Relaxed crystal structures

NaPtPb2 (Cmcm), relaxed in r2SCAN:
{"group": "Cmcm", "cell": {"a": 4.396, "b": 11.199, "c": 8.099}, "sites": [["Na", "4c", 0, 0.0667, 0.25], ["Pt", "4c", 0, 0.7879, 0.25], ["Pb", "8f", 0, 0.3569, 0.0459]]}

NaRhTe2 (P-3m1), relaxed in r2SCAN:
{"group": "P-3m1", "cell": {"a": 4.065, "c": 7.014}, "sites": [["Na", "1a", 0, 0, 0], ["Rh", "1b", 0, 0, 0.5], ["Te", "2d", "1/3", "2/3", 0.3124]]}

NaBa2N (R3m), relaxed in r2SCAN:
{"group": "R3m", "cell": {"a": 3.979, "c": 32.051}, "sites": [["Na", "3a", 0, 0, 0], ["Ba", "3a", 0, 0, 0.2134], ["Ba", "3a", 0, 0, 0.4533], ["N", "3a", 0, 0, 0.8333]]}

NaTlBi2 (P4/mmm), relaxed in r2SCAN:
{"group": "P4/mmm", "cell": {"a": 4.787, "c": 5.236}, "sites": [["Na", "1a", 0, 0, 0], ["Tl", "1c", 0.5, 0.5, 0], ["Bi", "2e", 0, 0.5, 0.5]]}

NaRhPb2 (Cmcm), relaxed in r2SCAN:
{"group": "Cmcm", "cell": {"a": 4.336, "b": 11.172, "c": 7.84}, "sites": [["Na", "4c", 0, 0.0642, 0.25], ["Rh", "4c", 0, 0.7886, 0.25], ["Pb", "8f", 0, 0.3558, 0.0439]]}

NaPtPb2 (Cmcm), relaxed in revTPSS:
{"group": "Cmcm", "cell": {"a": 4.384, "b": 11.164, "c": 8.074}, "sites": [["Na", "4c", 0, 0.0663, 0.25], ["Pt", "4c", 0, 0.7867, 0.25], ["Pb", "8f", 0, 0.3562, 0.0457]]}

NaRhPb2 (Cmcm), relaxed in revTPSS:
{"group": "Cmcm", "cell": {"a": 3.946, "b": 11.473, "c": 8.262}, "sites": [["Na", "4c", 0, 0.058, 0.25], ["Rh", "4c", 0, 0.7765, 0.25], ["Pb", "8f", 0, 0.3581, 0.0437]]}

NaPtPb2 (Cmcm), relaxed in r2SCAN-L:
{"group": "Cmcm", "cell": {"a": 4.393, "b": 11.286, "c": 8.252}, "sites": [["Na", "4c", 0, 0.066, 0.25], ["Pt", "4c", 0, 0.7862, 0.25], ["Pb", "8f", 0, 0.3569, 0.0464]]}
